Relaxed crystal structures

TiSe2 (R-3m), no spin, relaxed in r2SCAN+rVV10:
{"group": "R-3m", "cell": {"a": 3.541, "c": 18.835}, "sites": [["Ti", "3a", 0, 0, 0], ["Se", "6c", 0, 0, 0.2524]]}

LiVP2Se6 (C2), relaxed in r2SCAN+rVV10:
{"group": "C2", "cell": {"a": 6.283, "b": 10.897, "c": 6.953, "beta": 107.03}, "sites": [["Li", "2a", 0, 0, 0], ["V", "2a", 0, 0.3349, 0], ["P", "4c", 0.0537, 0.6666, 0.165], ["Se", "4c", 0.2363, 0.493, 0.2502], ["Se", "4c", 0.2368, 0.3318, 0.7524], ["Se", "4c", 0.2418, 0.1757, 0.2476]]}

V2Se3S (Pm), relaxed in r2SCAN+rVV10:
{"group": "Pm", "cell": {"a": 5.996, "b": 3.328, "c": 5.91, "beta": 90.18}, "sites": [["V", "1a", 0, 0, 0], ["V", "1b", 0.56, 0.5, -0.0026], ["S", "1a", 0.6982, 0, 0.7557], ["Se", "1a", 0.3584, 0, 0.2415], ["Se", "1b", 0.2018, 0.5, 0.7612], ["Se", "1b", 0.8632, 0.5, 0.2759]]}

LiVP2Se6 (C2), relaxed in r2SCAN:
{"group": "C2", "cell": {"a": 6.322, "b": 10.96, "c": 7.192, "beta": 106.5}, "sites": [["Li", "2a", 0, 0, 0], ["V", "2a", 0, 0.3348, 0], ["P", "4c", 0.0516, 0.6665, 0.1591], ["Se", "4c", 0.2309, 0.4934, 0.2414], ["Se", "4c", 0.2393, 0.3303, 0.7609], ["Se", "4c", 0.2411, 0.1764, 0.2395]]}
